Relaxed crystal structures

YTl (Pm-3m), relaxed in PBE:
{"group": "Pm-3m", "cell": {"a": 3.803}, "sites": [["Y", "1a", 0, 0, 0], ["Tl", "1b", 0.5, 0.5, 0.5]]}
